Relaxed surfaces of FeMn2Se3 (P4/nmm)

Miller indices refer to the conventional cell with roughly a = 3.8 Å, c = 16.9 Å. A slab's termination, or an adsorbate's site, needn't be the most stable one. Unless it was free, the lattice is the bulk crystal's, which may come from another functional.

A (001) slab (4 Fe, 8 Mn and 12 Se atoms), relaxed in r2SCAN with the first 8 atoms held:
24
Lattice="3.7919 0 0 0 7.6144 0 0 0 28.3466" pbc="T T F"
Se 2.844 2.734 12.572
Se 2.844 6.542 12.572
Mn 0.948 0.855 12.743
Mn 0.948 4.662 12.743
Mn 2.844 2.627 15.204
Mn 2.844 6.434 15.204
Se 0.948 0.762 15.38
Se 0.948 4.569 15.38
Se 2.844 2.725 7.06
Se 2.844 6.532 7.06
Mn 0.948 0.868 7.383
Mn 0.948 4.675 7.383
Mn 2.844 2.61 9.733
Mn 2.844 6.417 9.733
Se 0.948 0.74 9.958
Se 0.948 4.547 9.958
Se 2.844 2.662 18.121
Se 2.844 6.469 18.121
Fe 2.844 0.721 19.622
Fe 2.844 4.529 19.622
Fe 0.948 2.455 19.711
Fe 0.948 6.262 19.711
Se 0.948 0.508 21.205
Se 0.948 4.316 21.205
